Relaxed structures from a DFT study of O at the Σ5 (210)[001] symmetric tilt grain boundary in bcc Mo

They can include metastable forms and reference structures, such as a clean host or a free molecule. Learned potentials proposed many of the starting structures, and made any amorphous part.

A bicrystal and its third vector (Mo146O), relaxed in r2SCAN:
147
Lattice="12.6031 0 0.0096 0 7.0453 0.003 0.0199 0.0113 26.2524" pbc="T T T"
Mo 9.477 1.683 0.01
Mo 4.425 1.764 0.118
Mo 6.985 1.767 0.297
Mo 2.404 4.186 1.032
Mo 5.538 4.223 1.043
Mo 8.645 4.185 1.04
Mo 11.811 4.156 1.014
Mo 0.783 6.448 1.398
Mo 10.294 6.4 1.438
Mo 7.126 6.345 1.508
Mo 3.924 6.381 1.468
Mo 11.82 1.423 2.287
Mo 2.432 1.409 2.361
Mo 5.537 1.388 2.479
Mo 8.665 1.395 2.457
Mo 0.812 3.53 3.028
Mo 10.245 3.529 3.044
Mo 3.974 3.536 3.061
Mo 7.097 3.53 3.092
Mo 2.381 5.662 3.698
Mo 5.533 5.656 3.738
Mo 8.686 5.656 3.726
Mo 11.835 5.666 3.674
Mo 0.804 0.696 4.401
Mo 3.95 0.698 4.442
Mo 10.269 0.695 4.429
Mo 7.111 0.694 4.464
Mo 2.383 2.833 5.138
Mo 11.833 2.832 5.122
Mo 5.533 2.837 5.188
Mo 8.687 2.834 5.175
Mo 0.805 4.943 5.816
Mo 3.954 4.943 5.836
Mo 10.264 4.938 5.825
Mo 7.11 4.944 5.863
Mo 2.38 0.004 6.533
Mo 11.833 0.004 6.517
Mo 5.529 0.003 6.573
Mo 8.692 7.046 6.566
Mo 0.805 2.106 7.238
Mo 3.953 2.11 7.265
Mo 7.11 2.102 7.272
Mo 10.264 2.109 7.258
Mo 2.378 4.214 7.924
Mo 11.837 4.213 7.917
Mo 5.527 4.219 7.969
Mo 8.692 4.219 7.962
Mo 0.806 6.36 8.639
Mo 3.962 6.347 8.662
Mo 7.111 6.341 8.686
Mo 10.256 6.346 8.654
Mo 2.381 1.395 9.373
Mo 5.535 1.361 9.417
Mo 8.685 1.361 9.41
Mo 11.835 1.395 9.368
Mo 0.807 3.529 10.016
Mo 7.109 3.49 10.017
Mo 10.268 3.52 10.045
Mo 3.949 3.52 10.05
Mo 2.384 5.662 10.647
Mo 11.831 5.662 10.644
Mo 5.506 5.585 10.782
Mo 8.709 5.587 10.781
Mo 0.804 0.714 11.61
Mo 3.959 0.665 11.619
Mo 10.254 0.664 11.612
Mo 7.109 0.801 11.604
Mo 5.498 2.846 12.075
Mo 8.718 2.849 12.073
Mo 2.357 2.864 12.076
Mo 11.858 2.864 12.074
O 7.108 5.901 12.172
Mo 0.805 5.294 12.798
Mo 3.29 5.377 13.101
Mo 10.925 5.374 13.096
Mo 5.73 5.135 13.523
Mo 8.484 5.133 13.523
Mo 0.805 2.936 14.136
Mo 7.107 2.805 14.178
Mo 3.962 2.87 14.179
Mo 10.251 2.868 14.174
Mo 2.34 0.645 14.55
Mo 11.878 0.644 14.54
Mo 5.482 0.727 14.692
Mo 8.735 0.723 14.689
Mo 0.807 5.647 15.406
Mo 3.978 5.672 15.584
Mo 10.237 5.67 15.581
Mo 7.107 5.703 15.651
Mo 2.389 3.54 16.177
Mo 5.548 3.535 16.239
Mo 8.666 3.534 16.236
Mo 11.826 3.54 16.173
Mo 0.807 1.406 16.805
Mo 3.957 1.412 16.868
Mo 7.106 1.425 16.9
Mo 10.257 1.413 16.861
Mo 2.372 6.378 17.569
Mo 5.525 6.374 17.629
Mo 8.689 6.375 17.625
Mo 11.845 6.379 17.562
Mo 0.807 4.245 18.261
Mo 3.956 4.24 18.317
Mo 10.26 4.24 18.308
Mo 7.106 4.235 18.355
Mo 2.38 2.139 18.972
Mo 5.531 2.131 19.018
Mo 8.683 2.131 19.014
Mo 11.837 2.137 18.966
Mo 0.81 0.029 19.661
Mo 3.956 0.028 19.711
Mo 7.105 0.027 19.745
Mo 10.259 0.027 19.696
Mo 2.381 4.97 20.401
Mo 5.532 4.962 20.445
Mo 8.683 4.963 20.438
Mo 11.837 4.97 20.392
Mo 0.808 2.865 21.049
Mo 3.956 2.858 21.107
Mo 7.107 2.856 21.146
Mo 10.26 2.858 21.086
Mo 2.387 0.725 21.8
Mo 5.534 0.722 21.849
Mo 8.675 0.718 21.837
Mo 11.835 0.723 21.787
Mo 0.809 5.684 22.507
Mo 3.956 5.689 22.547
Mo 10.259 5.682 22.533
Mo 7.105 5.692 22.593
Mo 2.365 3.565 23.179
Mo 5.526 3.554 23.226
Mo 8.698 3.554 23.217
Mo 11.849 3.557 23.164
Mo 0.806 1.416 23.764
Mo 10.282 1.421 23.807
Mo 3.909 1.432 23.874
Mo 7.116 1.448 23.981
Mo 2.413 6.399 24.777
Mo 8.654 6.432 24.827
Mo 11.817 6.375 24.753
Mo 5.56 6.465 24.847
Mo 3.937 4.211 25.217
Mo 7.129 4.175 25.242
Mo 10.301 4.204 25.216
Mo 0.807 4.25 25.208
Mo 12.005 1.789 25.973
Mo 1.966 1.793 26.105
